Relaxed structures from a DFT study of these cases:
- a 2-atom W cluster on β-Si3N4(10-10) with 4.5 NH2 and 4.5 NH per nm²
- a single W adatom on β-Si3N4(10-10) with 4.5 NH2 and 4.5 NH per nm²
- a 3-atom W cluster on β-Si3N4(10-10) with 4.5 NH2 and 4.5 NH per nm²
- a 4-atom W cluster on β-Si3N4(10-10) with 4.5 NH2 and 4.5 NH per nm²
- a 5-atom W cluster on β-Si3N4(10-10) with 4.5 NH2 and 4.5 NH per nm²
- a 6-atom W cluster on β-Si3N4(10-10) with 4.5 NH2 and 4.5 NH per nm²

They can include metastable forms and reference structures, such as a clean host or a free molecule. Learned potentials proposed many of the starting structures, and made any amorphous part.

A slab (H30N54Si36W2), relaxed in r2SCAN+rVV10 with the first 48 atoms held:
122
Lattice="11.5584 0 0 -1.5723 11.451 0 0 0 27.6" pbc="T T F"
H 10.956 0.417 2
H 8.768 2.326 2
H 6.58 4.234 2
H 4.391 6.142 2
H 2.203 8.051 2
H 0.014 9.96 2
H 4.838 0.961 3.159
H 2.649 2.87 3.159
H 0.461 4.778 3.159
H 9.831 6.686 3.159
H 7.642 8.595 3.159
H 5.454 10.504 3.159
Si 10.872 0.317 3.477
Si 8.683 2.225 3.477
Si 6.495 4.134 3.477
Si 4.306 6.042 3.477
Si 2.118 7.951 3.477
Si -0.071 9.859 3.477
N 5.232 0.477 3.956
N 9.247 0.663 3.975
N 3.044 2.386 3.956
N 7.058 2.571 3.975
N 0.855 4.294 3.956
N 4.87 4.48 3.975
N 10.225 6.203 3.956
N 2.681 6.388 3.975
N 8.037 8.111 3.956
N 0.493 8.297 3.975
N 5.848 10.02 3.956
N 9.863 10.205 3.975
N 0.355 1.511 4.179
N 9.725 3.42 4.179
N 7.536 5.328 4.179
N 5.348 7.237 4.179
N 3.159 9.145 4.179
N 0.971 11.054 4.179
Si 1.998 1.186 4.629
Si -0.19 3.095 4.629
Si 9.18 5.004 4.629
Si 6.991 6.912 4.629
Si 4.803 8.82 4.629
Si 2.614 10.729 4.629
Si 6.138 1.516 4.997
Si 3.95 3.425 4.997
Si 1.761 5.333 4.997
Si -0.427 7.242 4.997
Si 8.943 9.15 4.997
Si 6.754 11.059 4.997
N 7.25 0.595 5.947
N 5.061 2.5 5.933
N 2.876 4.413 5.938
N 10.057 8.227 5.949
N 0.691 6.32 5.951
N 7.866 10.139 5.95
N 2.142 1.319 6.367
N -0.081 3.201 6.36
N 9.28 5.093 6.356
N 7.094 6.99 6.354
N 4.912 8.899 6.354
N 2.741 10.826 6.356
Si 3.225 0.34 7.294
Si 1.031 2.264 7.3
Si 10.396 4.177 7.313
Si 8.212 6.075 7.312
Si 6.027 7.973 7.311
Si 3.847 9.88 7.308
Si 5.195 2.648 7.645
Si 7.379 0.727 7.673
Si 3.012 4.577 7.656
Si 0.823 6.465 7.68
Si 10.176 8.361 7.678
Si 7.983 10.272 7.681
N 6.812 2.304 8.124
N 4.637 4.21 8.081
N 9.004 0.402 8.17
N 2.462 6.132 8.154
N 0.25 8.027 8.162
N 9.615 9.934 8.152
N 0.139 1.223 8.345
N 4.155 1.411 8.339
N 1.951 3.347 8.342
N -0.195 5.212 8.299
N 9.146 7.133 8.283
N 6.926 9.066 8.281
N 0.752 10.759 8.333
N 4.725 10.989 8.3
N 9.504 3.15 8.384
N 7.329 5.051 8.4
N 5.148 6.937 8.379
N 2.945 8.857 8.359
Si 5.682 5.361 8.849
H 4.78 0.801 8.877
Si 10.079 1.575 8.877
Si 7.87 3.463 8.861
H 1.257 3.871 8.886
Si 3.532 7.314 8.911
Si 1.328 9.195 8.862
Si -0.869 11.097 8.856
H -0.557 5.374 9.23
H 4.946 10.638 9.223
H 8.949 7.136 9.274
H 6.904 8.906 9.278
W 2.786 2.058 10.125
N 7.777 3.105 10.54
N 5.448 5.066 10.505
N 10.113 1.344 10.574
N 3.565 7.308 10.609
N 1.292 8.982 10.561
N -0.897 10.836 10.552
H 4.831 4.297 10.79
H 6.841 2.983 10.907
H 9.252 1.61 11.036
H 10.912 1.76 11.044
H 4.053 6.518 11.011
H 0.38 9.193 10.952
H 9.759 11.069 10.956
H 2.685 7.5 11.068
H 1.977 9.541 11.06
H -0.178 11.353 11.068
H 8.316 3.674 11.179
H 6.074 5.361 11.236
W 3.332 2.581 12.124

A slab (H30N54Si36W2), relaxed in r2SCAN+rVV10 with the first 48 atoms held:
122
Lattice="11.5584 0 0 -1.5723 11.451 0 0 0 27.6" pbc="T T F"
H 10.956 0.417 2
H 8.768 2.326 2
H 6.58 4.234 2
H 4.391 6.142 2
H 2.203 8.051 2
H 0.014 9.96 2
H 4.838 0.961 3.159
H 2.649 2.87 3.159
H 0.461 4.778 3.159
H 9.831 6.686 3.159
H 7.642 8.595 3.159
H 5.454 10.504 3.159
Si 10.872 0.317 3.477
Si 8.683 2.225 3.477
Si 6.495 4.134 3.477
Si 4.306 6.042 3.477
Si 2.118 7.951 3.477
Si -0.071 9.859 3.477
N 5.232 0.477 3.956
N 9.247 0.663 3.975
N 3.044 2.386 3.956
N 7.058 2.571 3.975
N 0.855 4.294 3.956
N 4.87 4.48 3.975
N 10.225 6.203 3.956
N 2.681 6.388 3.975
N 8.037 8.111 3.956
N 0.493 8.297 3.975
N 5.848 10.02 3.956
N 9.863 10.205 3.975
N 0.355 1.511 4.179
N 9.725 3.42 4.179
N 7.536 5.328 4.179
N 5.348 7.237 4.179
N 3.159 9.145 4.179
N 0.971 11.054 4.179
Si 1.998 1.186 4.629
Si -0.19 3.095 4.629
Si 9.18 5.004 4.629
Si 6.991 6.912 4.629
Si 4.803 8.82 4.629
Si 2.614 10.729 4.629
Si 6.138 1.516 4.997
Si 3.95 3.425 4.997
Si 1.761 5.333 4.997
Si -0.427 7.242 4.997
Si 8.943 9.15 4.997
Si 6.754 11.059 4.997
N 7.254 0.599 5.941
N 5.071 2.511 5.95
N 0.689 6.322 5.934
N 2.88 4.408 5.953
N 10.054 8.233 5.953
N 7.877 10.15 5.951
N 2.111 1.287 6.358
N -0.098 3.171 6.353
N 9.274 5.08 6.354
N 7.107 7.008 6.359
N 4.919 8.918 6.358
N 2.738 10.834 6.359
Si 3.245 0.374 7.311
Si 1.057 2.288 7.31
Si 10.43 4.199 7.296
Si 8.238 6.102 7.31
Si 6.043 8.009 7.312
Si 3.853 9.91 7.317
Si 7.382 0.732 7.658
Si 5.194 2.657 7.675
Si 3 4.55 7.685
Si 0.816 6.455 7.657
Si 10.19 8.361 7.684
Si 8.011 10.274 7.678
N 9.023 0.412 8.135
N 6.846 2.317 8.126
N 2.453 6.133 8.129
N 0.274 8.034 8.129
N 4.647 4.232 8.181
N 9.648 9.945 8.186
N 4.161 1.446 8.278
N 1.958 3.345 8.304
N -0.223 5.259 8.252
N 9.142 7.159 8.311
N 6.966 9.071 8.303
N 4.784 10.975 8.283
N 0.154 1.254 8.379
N 9.532 3.176 8.417
N 7.333 5.077 8.384
N 5.139 6.992 8.388
N 2.961 8.89 8.406
N 0.783 10.795 8.386
Si 10.086 1.581 8.815
Si 7.874 3.509 8.813
Si 5.702 5.424 8.862
Si 3.496 7.299 8.854
Si 1.31 9.209 8.853
Si -0.851 11.142 8.861
H 1.585 3.491 9.239
H 9.394 6.769 9.218
H 7.285 8.645 9.163
H 4.962 10.656 9.224
H 3.939 1.465 9.263
H -0.298 5.137 9.282
N 3.359 6.968 10.537
N 1.011 9.016 10.536
N 9.989 1.497 10.58
N 7.81 3.389 10.578
N 5.734 5.258 10.591
N -1.004 11.149 10.591
H 10.716 0.836 10.898
H 9.114 1.104 10.914
H 7.543 2.465 10.905
H 7.052 4.014 10.898
H 2.47 6.617 10.875
H 0.745 8.093 10.863
H 1.168 0.403 11.011
H 4.814 5.402 10.997
H 6.352 5.942 11.02
H -0.728 10.259 10.995
W 10.053 3.773 11.076
H 3.754 7.606 11.213
H 1.62 9.454 11.213
W -0.204 5.273 11.872

A slab (H30N54Si36W2), relaxed in r2SCAN+rVV10 with the first 48 atoms held:
122
Lattice="11.5584 0 0 -1.5723 11.451 0 0 0 27.6" pbc="T T F"
H 10.956 0.417 2
H 8.768 2.326 2
H 6.58 4.234 2
H 4.391 6.142 2
H 2.203 8.051 2
H 0.014 9.96 2
H 4.838 0.961 3.159
H 2.649 2.87 3.159
H 0.461 4.778 3.159
H 9.831 6.686 3.159
H 7.642 8.595 3.159
H 5.454 10.504 3.159
Si 10.872 0.317 3.477
Si 8.683 2.225 3.477
Si 6.495 4.134 3.477
Si 4.306 6.042 3.477
Si 2.118 7.951 3.477
Si -0.071 9.859 3.477
N 5.232 0.477 3.956
N 9.247 0.663 3.975
N 3.044 2.386 3.956
N 7.058 2.571 3.975
N 0.855 4.294 3.956
N 4.87 4.48 3.975
N 10.225 6.203 3.956
N 2.681 6.388 3.975
N 8.037 8.111 3.956
N 0.493 8.297 3.975
N 5.848 10.02 3.956
N 9.863 10.205 3.975
N 0.355 1.511 4.179
N 9.725 3.42 4.179
N 7.536 5.328 4.179
N 5.348 7.237 4.179
N 3.159 9.145 4.179
N 0.971 11.054 4.179
Si 1.998 1.186 4.629
Si -0.19 3.095 4.629
Si 9.18 5.004 4.629
Si 6.991 6.912 4.629
Si 4.803 8.82 4.629
Si 2.614 10.729 4.629
Si 6.138 1.516 4.997
Si 3.95 3.425 4.997
Si 1.761 5.333 4.997
Si -0.427 7.242 4.997
Si 8.943 9.15 4.997
Si 6.754 11.059 4.997
N 7.251 0.6 5.948
N 5.064 2.511 5.948
N 2.874 4.419 5.946
N 0.686 6.321 5.94
N 10.058 8.228 5.944
N 7.878 10.146 5.941
N 2.117 1.272 6.366
N -0.069 3.18 6.363
N 9.306 5.106 6.361
N 7.096 6.99 6.352
N 4.909 8.899 6.354
N 2.743 10.819 6.359
Si 3.258 0.366 7.309
Si 1.066 2.285 7.317
Si 10.429 4.189 7.312
Si 8.235 6.098 7.315
Si 6.045 7.992 7.308
Si 3.868 9.904 7.314
Si 7.377 0.737 7.673
Si 5.196 2.656 7.674
Si 3.011 4.565 7.672
Si 0.824 6.461 7.659
Si 10.182 8.362 7.667
Si 7.996 10.27 7.665
N 9.027 0.413 8.121
N 4.644 4.234 8.143
N 2.457 6.145 8.143
N 0.27 8.039 8.116
N 9.655 9.956 8.138
N 6.834 2.321 8.152
N 4.153 1.443 8.308
N 1.979 3.346 8.308
N -0.201 5.247 8.28
N 9.141 7.171 8.287
N 6.952 9.074 8.257
N 4.765 10.983 8.307
N 0.171 1.255 8.418
N 9.54 3.158 8.396
N 7.343 5.064 8.383
N 5.157 6.972 8.396
N 2.971 8.88 8.397
N 0.793 10.777 8.384
Si 10.079 1.574 8.825
Si 1.331 9.19 8.823
Si -0.842 11.126 8.82
Si 7.898 3.494 8.855
Si 5.714 5.394 8.869
Si 3.529 7.299 8.863
H 2.35 2.897 9.135
H 4.503 1.005 9.15
H -0.037 4.945 9.228
H 5.037 10.617 9.214
H 8.884 7.254 9.266
H 6.963 8.976 9.281
N 1.094 8.982 10.53
N 9.906 1.311 10.57
N 7.86 3.241 10.57
N 5.665 5.105 10.569
N 3.48 7.023 10.564
N -0.955 10.974 10.586
H 9.003 1.736 10.84
H 6.925 3.403 10.937
H 4.742 5.293 10.947
H 0.578 8.176 10.851
H -0.292 10.238 10.868
H 0.932 0.377 11.04
H 2.584 7.058 11.022
H 10.609 1.819 11.103
H 8.474 3.877 11.07
H 6.321 5.677 11.097
H 4.173 7.515 11.121
H 1.826 9.231 11.179
W 8.432 10.492 11.197
W 7.292 8.802 11.878

A slab (H30N54Si36W2), relaxed in r2SCAN+rVV10 with the first 48 atoms held:
122
Lattice="11.5584 0 0 -1.5723 11.451 0 0 0 27.6" pbc="T T F"
H 10.956 0.417 2
H 8.768 2.326 2
H 6.58 4.234 2
H 4.391 6.142 2
H 2.203 8.051 2
H 0.014 9.96 2
H 4.838 0.961 3.159
H 2.649 2.87 3.159
H 0.461 4.778 3.159
H 9.831 6.686 3.159
H 7.642 8.595 3.159
H 5.454 10.504 3.159
Si 10.872 0.317 3.477
Si 8.683 2.225 3.477
Si 6.495 4.134 3.477
Si 4.306 6.042 3.477
Si 2.118 7.951 3.477
Si -0.071 9.859 3.477
N 5.232 0.477 3.956
N 9.247 0.663 3.975
N 3.044 2.386 3.956
N 7.058 2.571 3.975
N 0.855 4.294 3.956
N 4.87 4.48 3.975
N 10.225 6.203 3.956
N 2.681 6.388 3.975
N 8.037 8.111 3.956
N 0.493 8.297 3.975
N 5.848 10.02 3.956
N 9.863 10.205 3.975
N 0.355 1.511 4.179
N 9.725 3.42 4.179
N 7.536 5.328 4.179
N 5.348 7.237 4.179
N 3.159 9.145 4.179
N 0.971 11.054 4.179
Si 1.998 1.186 4.629
Si -0.19 3.095 4.629
Si 9.18 5.004 4.629
Si 6.991 6.912 4.629
Si 4.803 8.82 4.629
Si 2.614 10.729 4.629
Si 6.138 1.516 4.997
Si 3.95 3.425 4.997
Si 1.761 5.333 4.997
Si -0.427 7.242 4.997
Si 8.943 9.15 4.997
Si 6.754 11.059 4.997
N 7.244 0.583 5.94
N 10.056 8.229 5.95
N 7.86 10.127 5.94
N 5.063 2.5 5.951
N 2.881 4.42 5.965
N 0.695 6.327 5.965
N 7.137 7.017 6.347
N 2.724 10.861 6.345
N 2.087 1.281 6.352
N -0.099 3.171 6.355
N 9.293 5.083 6.353
N 4.956 8.967 6.354
Si 3.196 0.353 7.301
Si 1.012 2.249 7.313
Si 10.393 4.15 7.314
Si 8.218 6.057 7.302
Si 6.038 7.981 7.274
Si 3.826 9.907 7.272
Si 7.376 0.707 7.663
Si 5.179 2.609 7.68
Si 2.992 4.529 7.706
Si 0.799 6.441 7.706
Si 10.158 8.349 7.679
Si 7.976 10.266 7.663
N 9.006 0.385 8.081
N 6.815 2.26 8.141
N 9.591 9.921 8.141
N 4.623 4.16 8.201
N 2.431 6.098 8.247
N 5.103 6.889 8.207
N 0.213 8.006 8.197
N 2.866 8.839 8.206
N 4.159 1.368 8.301
N 1.948 3.305 8.289
N 7.311 5.017 8.34
N -0.26 5.23 8.293
N 9.082 7.157 8.305
N 0.712 10.771 8.341
N 0.119 1.231 8.393
N 9.497 3.131 8.393
N 6.916 9.042 8.356
N 4.751 10.927 8.352
Si 5.679 5.382 8.824
Si 3.529 7.344 8.778
Si 1.292 9.205 8.824
Si 10.03 1.543 8.862
Si 7.849 3.454 8.857
H 7.512 8.457 8.949
Si -0.91 11.095 8.858
H 4.094 11.423 8.96
H 3.808 1.523 9.236
H 9.34 6.794 9.213
H 1.793 3.261 9.286
H -0.188 4.993 9.273
W 5.363 9.456 10.176
N 9.789 1.246 10.505
N 7.53 3.327 10.542
N 5.507 5.44 10.536
N 3.824 7.677 10.462
N 1.375 9.033 10.534
N -0.976 10.765 10.544
H 9.111 0.526 10.812
H 7.607 2.383 10.907
H 4.247 6.89 10.948
H 9.639 10.752 10.917
H 5.777 4.564 10.972
H 6.056 6.186 10.963
H 2.987 7.98 10.954
H 0.472 9.185 10.971
H 2.046 9.67 10.963
H -0.41 11.352 11.144
H 8.037 3.95 11.159
H 10.196 1.758 11.271
W 6.009 10.278 12.018

A slab (H30N54Si36W2), relaxed in r2SCAN+rVV10 with the first 48 atoms held:
122
Lattice="11.5584 0 0 -1.5723 11.451 0 0 0 27.6" pbc="T T F"
H 10.956 0.417 2
H 8.768 2.326 2
H 6.58 4.234 2
H 4.391 6.142 2
H 2.203 8.051 2
H 0.014 9.96 2
H 4.838 0.961 3.159
H 2.649 2.87 3.159
H 0.461 4.778 3.159
H 9.831 6.686 3.159
H 7.642 8.595 3.159
H 5.454 10.504 3.159
Si 10.872 0.317 3.477
Si 8.683 2.225 3.477
Si 6.495 4.134 3.477
Si 4.306 6.042 3.477
Si 2.118 7.951 3.477
Si -0.071 9.859 3.477
N 5.232 0.477 3.956
N 9.247 0.663 3.975
N 3.044 2.386 3.956
N 7.058 2.571 3.975
N 0.855 4.294 3.956
N 4.87 4.48 3.975
N 10.225 6.203 3.956
N 2.681 6.388 3.975
N 8.037 8.111 3.956
N 0.493 8.297 3.975
N 5.848 10.02 3.956
N 9.863 10.205 3.975
N 0.355 1.511 4.179
N 9.725 3.42 4.179
N 7.536 5.328 4.179
N 5.348 7.237 4.179
N 3.159 9.145 4.179
N 0.971 11.054 4.179
Si 1.998 1.186 4.629
Si -0.19 3.095 4.629
Si 9.18 5.004 4.629
Si 6.991 6.912 4.629
Si 4.803 8.82 4.629
Si 2.614 10.729 4.629
Si 6.138 1.516 4.997
Si 3.95 3.425 4.997
Si 1.761 5.333 4.997
Si -0.427 7.242 4.997
Si 8.943 9.15 4.997
Si 6.754 11.059 4.997
N 7.243 0.585 5.939
N 5.057 2.498 5.947
N 2.879 4.409 5.95
N 0.69 6.326 5.961
N 10.065 8.234 5.967
N 7.866 10.133 5.951
N 2.111 1.319 6.348
N 7.098 6.989 6.35
N 4.947 8.927 6.341
N -0.097 3.193 6.353
N 9.275 5.081 6.352
N 2.766 10.877 6.355
Si 3.216 0.369 7.278
Si 1.009 2.259 7.302
Si 10.381 4.154 7.31
Si 8.201 6.053 7.306
Si 6.022 7.964 7.295
Si 3.845 9.882 7.266
Si 7.353 0.719 7.662
Si 5.185 2.633 7.676
Si 2.995 4.512 7.679
Si 0.785 6.432 7.698
Si 10.162 8.345 7.709
Si 7.965 10.248 7.681
N 8.969 0.369 8.137
N 6.812 2.287 8.088
N 4.628 4.19 8.177
N 2.41 6.056 8.182
N 0.238 8.002 8.25
N 2.911 8.785 8.196
N 9.58 9.91 8.203
N 0.681 10.746 8.206
N 0.095 1.224 8.341
N 1.971 3.273 8.305
N -0.247 5.204 8.298
N 5.096 6.928 8.315
N 9.109 7.128 8.289
N 6.891 9.055 8.302
N 4.726 10.938 8.346
N 4.139 1.391 8.36
N 9.49 3.127 8.385
N 7.309 5.017 8.357
Si 7.846 3.445 8.848
Si 3.474 7.263 8.786
Si 1.342 9.249 8.772
Si -0.895 11.108 8.823
Si 10.027 1.539 8.851
Si 5.697 5.398 8.885
H 5.325 10.354 8.937
H 3.481 1.875 8.977
H 1.554 3.489 9.2
H -0.572 5.311 9.248
H 7.068 8.737 9.246
H 8.994 7.033 9.288
W 3.244 11.328 10.171
N 9.936 1.191 10.53
N 7.596 3.202 10.509
N 3.287 7.187 10.493
N 1.673 9.579 10.453
N -0.798 10.924 10.531
N 5.752 5.456 10.585
H 7.043 2.376 10.803
H 9 1.035 10.891
H 2.827 6.407 10.932
H 2.159 8.817 10.916
H 1.446 0.107 10.963
H 6.211 4.655 11.006
H 0.854 9.859 10.984
H 9.861 11.062 10.979
H 4.925 5.727 11.088
H 3.911 7.683 11.116
H 10.454 1.769 11.178
H 8.248 3.491 11.22
W 5.669 0.521 11.999

A slab (H30N54Si36W2), relaxed in PBEsol with the first 48 atoms held:
122
Lattice="11.5584 0 0 -1.5723 11.451 0 0 0 27.6" pbc="T T F"
H 10.956 0.417 2
H 8.768 2.326 2
H 6.58 4.234 2
H 4.391 6.142 2
H 2.203 8.051 2
H 0.014 9.96 2
H 4.838 0.961 3.159
H 2.649 2.87 3.159
H 0.461 4.778 3.159
H 9.831 6.686 3.159
H 7.642 8.595 3.159
H 5.454 10.504 3.159
Si 10.872 0.317 3.477
Si 8.683 2.225 3.477
Si 6.495 4.134 3.477
Si 4.306 6.042 3.477
Si 2.118 7.951 3.477
Si -0.071 9.859 3.477
N 5.232 0.477 3.956
N 9.247 0.663 3.975
N 3.044 2.386 3.956
N 7.058 2.571 3.975
N 0.855 4.294 3.956
N 4.87 4.48 3.975
N 10.225 6.203 3.956
N 2.681 6.388 3.975
N 8.037 8.111 3.956
N 0.493 8.297 3.975
N 5.848 10.02 3.956
N 9.863 10.205 3.975
N 0.355 1.511 4.179
N 9.725 3.42 4.179
N 7.536 5.328 4.179
N 5.348 7.237 4.179
N 3.159 9.145 4.179
N 0.971 11.054 4.179
Si 1.998 1.186 4.629
Si -0.19 3.095 4.629
Si 9.18 5.004 4.629
Si 6.991 6.912 4.629
Si 4.803 8.82 4.629
Si 2.614 10.729 4.629
Si 6.138 1.516 4.997
Si 3.95 3.425 4.997
Si 1.761 5.333 4.997
Si -0.427 7.242 4.997
Si 8.943 9.15 4.997
Si 6.754 11.059 4.997
N 7.257 0.604 5.945
N 0.694 6.327 5.937
N 5.072 2.514 5.955
N 2.881 4.408 5.96
N 10.054 8.233 5.962
N 7.882 10.155 5.955
N 2.119 1.29 6.364
N -0.104 3.163 6.361
N 9.271 5.072 6.362
N 7.114 7.014 6.366
N 4.926 8.924 6.366
N 2.749 10.837 6.366
Si 3.257 0.382 7.323
Si 1.067 2.295 7.322
Si 10.443 4.209 7.309
Si 8.246 6.109 7.322
Si 6.053 8.02 7.325
Si 3.863 9.919 7.335
Si 7.387 0.738 7.667
Si 5.204 2.667 7.683
Si 3.003 4.552 7.698
Si 0.824 6.463 7.665
Si 10.196 8.364 7.698
Si 8.019 10.284 7.687
N 9.032 0.425 8.144
N 6.86 2.33 8.131
N 2.463 6.141 8.141
N 0.284 8.044 8.141
N 4.655 4.242 8.196
N 9.657 9.953 8.204
N 4.181 1.448 8.292
N 1.961 3.35 8.328
N -0.217 5.272 8.265
N 9.139 7.168 8.343
N 6.975 9.079 8.339
N 4.805 10.971 8.32
N 0.167 1.259 8.398
N 7.339 5.088 8.404
N 5.149 7.005 8.412
N 2.974 8.9 8.441
N 0.801 10.805 8.414
N 9.558 3.202 8.49
Si 7.876 3.521 8.85
Si 10.102 1.58 8.852
Si 5.709 5.435 8.887
Si 3.503 7.303 8.883
Si 1.319 9.214 8.885
Si -0.836 11.149 8.887
H 7.43 8.553 9.092
H 5.178 10.505 9.148
H 9.437 6.727 9.228
H 4.024 1.4 9.296
H 1.55 3.514 9.256
H -0.306 5.124 9.316
N 10.013 1.465 10.62
N 7.778 3.403 10.619
N 5.75 5.277 10.627
N 3.358 6.945 10.57
N 0.994 9.01 10.571
N -0.982 11.165 10.627
H 10.765 0.784 10.915
H 7.501 2.47 10.947
H 6.997 4.048 10.915
H 2.458 6.569 10.888
H 0.71 8.072 10.877
H 1.21 0.43 11.024
H 9.132 1.06 10.959
W 10.017 3.73 10.97
H 4.814 5.463 11.017
H 6.378 5.981 11.033
H -0.665 10.265 11.017
H 3.723 7.602 11.259
H 1.623 9.421 11.26
W -0.313 5.154 11.791

A slab (H30N54Si36W2), relaxed in rev-vdW-DF2 with the first 48 atoms held:
122
Lattice="11.5584 0 0 -1.5723 11.451 0 0 0 27.6" pbc="T T F"
H 10.956 0.417 2
H 8.768 2.326 2
H 6.58 4.234 2
H 4.391 6.142 2
H 2.203 8.051 2
H 0.014 9.96 2
H 4.838 0.961 3.159
H 2.649 2.87 3.159
H 0.461 4.778 3.159
H 9.831 6.686 3.159
H 7.642 8.595 3.159
H 5.454 10.504 3.159
Si 10.872 0.317 3.477
Si 8.683 2.225 3.477
Si 6.495 4.134 3.477
Si 4.306 6.042 3.477
Si 2.118 7.951 3.477
Si -0.071 9.859 3.477
N 5.232 0.477 3.956
N 9.247 0.663 3.975
N 3.044 2.386 3.956
N 7.058 2.571 3.975
N 0.855 4.294 3.956
N 4.87 4.48 3.975
N 10.225 6.203 3.956
N 2.681 6.388 3.975
N 8.037 8.111 3.956
N 0.493 8.297 3.975
N 5.848 10.02 3.956
N 9.863 10.205 3.975
N 0.355 1.511 4.179
N 9.725 3.42 4.179
N 7.536 5.328 4.179
N 5.348 7.237 4.179
N 3.159 9.145 4.179
N 0.971 11.054 4.179
Si 1.998 1.186 4.629
Si -0.19 3.095 4.629
Si 9.18 5.004 4.629
Si 6.991 6.912 4.629
Si 4.803 8.82 4.629
Si 2.614 10.729 4.629
Si 6.138 1.516 4.997
Si 3.95 3.425 4.997
Si 1.761 5.333 4.997
Si -0.427 7.242 4.997
Si 8.943 9.15 4.997
Si 6.754 11.059 4.997
N 0.691 6.324 5.943
N 7.254 0.599 5.951
N 5.072 2.513 5.96
N 2.881 4.409 5.964
N 10.055 8.234 5.964
N 7.879 10.151 5.961
N 2.113 1.288 6.368
N -0.1 3.168 6.364
N 9.271 5.077 6.365
N 7.107 7.01 6.37
N 4.921 8.921 6.368
N 2.74 10.834 6.368
Si 3.255 0.383 7.332
Si 1.065 2.297 7.33
Si 10.438 4.208 7.317
Si 8.245 6.112 7.33
Si 6.051 8.02 7.333
Si 3.861 9.919 7.338
Si 7.395 0.747 7.674
Si 5.206 2.672 7.692
Si 3.011 4.564 7.703
Si 0.828 6.469 7.673
Si 10.202 8.374 7.703
Si 8.025 10.289 7.695
N 6.864 2.338 8.141
N 2.47 6.153 8.146
N 0.291 8.053 8.145
N 9.041 0.433 8.151
N 4.663 4.252 8.202
N 9.665 9.964 8.208
N 4.172 1.458 8.305
N 1.968 3.357 8.331
N -0.213 5.271 8.277
N 9.15 7.171 8.339
N 6.976 9.085 8.329
N 4.794 10.988 8.309
N 0.173 1.272 8.427
N 7.347 5.098 8.432
N 5.155 7.014 8.438
N 0.802 10.813 8.437
N 9.553 3.2 8.482
N 2.98 8.912 8.461
Si 10.102 1.594 8.866
Si 7.885 3.526 8.864
Si 5.714 5.442 8.912
Si 3.507 7.313 8.904
Si 1.322 9.221 8.904
Si -0.835 11.156 8.911
H 7.286 8.661 9.204
H 3.955 1.467 9.3
H 1.601 3.488 9.28
H -0.3 5.139 9.315
H 9.391 6.782 9.26
H 4.955 10.678 9.265
N 9.998 1.479 10.641
N 7.792 3.393 10.638
N 3.352 6.958 10.591
N 1.002 9.009 10.591
N 5.735 5.268 10.653
N -0.994 11.151 10.653
H 2.458 6.584 10.92
H 0.72 8.077 10.909
H 10.733 0.801 10.952
H 9.111 1.082 10.97
H 7.521 2.457 10.96
H 7.016 4.022 10.953
H -0.721 10.244 11.047
H 1.198 0.399 11.08
W 10.032 3.751 11.126
H 4.801 5.41 11.051
H 6.348 5.967 11.089
H 3.734 7.601 11.284
H 1.614 9.44 11.283
W -0.274 5.2 11.904

A slab (H30N54Si36W2), relaxed in PBEsol with the first 48 atoms held:
122
Lattice="11.5584 0 0 -1.5723 11.451 0 0 0 27.6" pbc="T T F"
H 10.956 0.417 2
H 8.768 2.326 2
H 6.58 4.234 2
H 4.391 6.142 2
H 2.203 8.051 2
H 0.014 9.96 2
H 4.838 0.961 3.159
H 2.649 2.87 3.159
H 0.461 4.778 3.159
H 9.831 6.686 3.159
H 7.642 8.595 3.159
H 5.454 10.504 3.159
Si 10.872 0.317 3.477
Si 8.683 2.225 3.477
Si 6.495 4.134 3.477
Si 4.306 6.042 3.477
Si 2.118 7.951 3.477
Si -0.071 9.859 3.477
N 5.232 0.477 3.956
N 9.247 0.663 3.975
N 3.044 2.386 3.956
N 7.058 2.571 3.975
N 0.855 4.294 3.956
N 4.87 4.48 3.975
N 10.225 6.203 3.956
N 2.681 6.388 3.975
N 8.037 8.111 3.956
N 0.493 8.297 3.975
N 5.848 10.02 3.956
N 9.863 10.205 3.975
N 0.355 1.511 4.179
N 9.725 3.42 4.179
N 7.536 5.328 4.179
N 5.348 7.237 4.179
N 3.159 9.145 4.179
N 0.971 11.054 4.179
Si 1.998 1.186 4.629
Si -0.19 3.095 4.629
Si 9.18 5.004 4.629
Si 6.991 6.912 4.629
Si 4.803 8.82 4.629
Si 2.614 10.729 4.629
Si 6.138 1.516 4.997
Si 3.95 3.425 4.997
Si 1.761 5.333 4.997
Si -0.427 7.242 4.997
Si 8.943 9.15 4.997
Si 6.754 11.059 4.997
N 7.247 0.587 5.942
N 7.863 10.129 5.95
N 5.065 2.504 5.956
N 2.885 4.422 5.973
N 0.697 6.33 5.973
N 10.062 8.235 5.959
N 2.731 10.872 6.347
N 2.091 1.291 6.357
N -0.104 3.171 6.361
N 9.294 5.082 6.361
N 7.145 7.024 6.354
N 4.965 8.971 6.357
Si 3.205 0.363 7.308
Si 1.016 2.257 7.324
Si 10.396 4.154 7.331
Si 8.226 6.064 7.317
Si 6.052 7.996 7.291
Si 3.836 9.914 7.273
Si 7.384 0.715 7.668
Si 5.185 2.619 7.688
Si 2.998 4.537 7.719
Si 0.806 6.45 7.72
Si 10.164 8.361 7.694
Si 7.98 10.275 7.68
N 9.015 0.4 8.09
N 6.823 2.272 8.14
N 4.631 4.169 8.224
N 5.118 6.893 8.223
N 0.218 8.013 8.226
N 2.87 8.843 8.206
N 9.599 9.935 8.169
N 4.175 1.366 8.328
N 1.958 3.305 8.312
N -0.257 5.238 8.314
N 2.439 6.105 8.267
N 9.075 7.175 8.329
N 0.721 10.777 8.347
N 0.126 1.245 8.42
N 9.511 3.146 8.446
N 7.329 5.024 8.376
N 6.907 9.066 8.395
N 4.74 10.949 8.366
Si 3.545 7.356 8.792
H 5.602 0.052 8.89
Si 10.038 1.546 8.902
Si 7.853 3.452 8.889
Si 5.694 5.39 8.857
Si 1.305 9.217 8.851
Si -0.893 11.109 8.887
H 7.517 8.468 8.983
H 3.753 1.587 9.231
H 9.361 6.792 9.231
H 1.73 3.312 9.304
H -0.199 5.001 9.303
W 5.239 9.518 10.127
N 9.83 1.162 10.546
N 3.845 7.697 10.484
N 7.496 3.267 10.569
N 5.533 5.464 10.578
N 1.426 9.068 10.566
N -0.91 10.809 10.589
H 9.003 0.564 10.817
H 7.412 2.286 10.871
H 5.854 4.581 10.999
H 6.103 6.225 10.976
H 4.291 6.893 10.956
H 2.982 7.985 10.972
H 0.527 9.274 11.022
H 2.152 9.698 10.952
H 9.714 10.997 10.978
H -0.234 11.367 11.116
H 8.071 3.769 11.247
H 10.137 1.763 11.308
W 5.701 10.448 11.913
